Relaxed crystal structures

CuBe2GaS4 (I-42m), relaxed in PBE0:
{"group": "I-42m", "cell": {"a": 5.078, "c": 10.229}, "sites": [["Cu", "2a", 0, 0, 0], ["Be", "4d", 0, 0.5, 0.25], ["Ga", "2b", 0, 0, 0.5], ["S", "8i", 0.2511, 0.2511, 0.1373]]}
